Crystal record: Cs2Cu2HfSe4 (C222)

Cs2Cu2HfSe4 was modelled from Cs2Ag2HfSe4 (C222; itself a constructed crystal) by replacing Ag by Cu.

Method
r2SCAN: meta-GGA DFT (VASP), gave the structure
HSE06: hybrid DFT (VASP), at the r2SCAN geometry
PBEsol: plane-wave DFT (VASP), relaxed for itself
PET-OMat-S: machine-learned potential, relaxed for itself

Computing times, on virtual CPUs of a shared Intel Xeon server
Method | k-points | One run
r2SCAN (VASP) | 5×5×4 | not given
r2SCAN (GPAW) | 5×5×4 | 7.1 min on 6 CPUs
PBEsol (VASP) | 5×5×4 | not given
r2SCAN+rVV10 (VASP) | 5×5×4 | not given
HSE06 (VASP) | 3×3×3 | not given
DD-PBE0 (VASP) | 3×3×3 | not given
PET-OMat-S | n/a | under 1 s on 1 CPU
One run is the wall time to compute the 9-atom cell from scratch, at fixed geometry with those k-points, plus any analysis of its bands, orbitals and charges, which differs between methods. One run of DD-PBE0 (VASP) leaves out the run for its permittivity.

Properties
Band gap (eV): r2SCAN gives 2.12, HSE06 gives 2.77, PBEsol gives 1.70
Formation energy (eV/atom): r2SCAN gives −1.170, PBEsol gives −0.992, PET-OMat-S gives −1.002
Volume per atom (Å³): r2SCAN gives 28.76, PBEsol gives 27.41, PET-OMat-S gives 29.36
Bulk modulus (GPa): PET-OMat-S gives 27
Harmonic-mean electron mass (m_e): r2SCAN gives 0.538, PBEsol gives 0.504

In r2SCAN the gap is indirect; the valence edge is mainly Cu d and Se p.

Stability
At 0 K, PET-OMat-S finds no imaginary vibration in a supercell of 72 atoms.

Structure
The crystal is orthorhombic (C222). Its primitive cell in JSON:
{"lattice_angstrom": [[2.9772, -7.2978, 0.0], [2.9772, 7.2978, 0.0], [0.0, 0.0, 5.9569]], "species": ["Se", "Se", "Se", "Se", "Cu", "Cu", "Cs", "Cs", "Hf"], "fractional": [[0.8431, 0.6551, 0.7518], [0.1569, 0.3449, 0.7518], [0.6551, 0.8431, 0.2482], [0.3449, 0.1569, 0.2482], [0.0, 0.0, 0.0], [0.5, 0.5, 0.5], [0.0, 0.5, 0.2588], [0.5, 0.0, 0.7412], [0.5, 0.5, 0.0]]}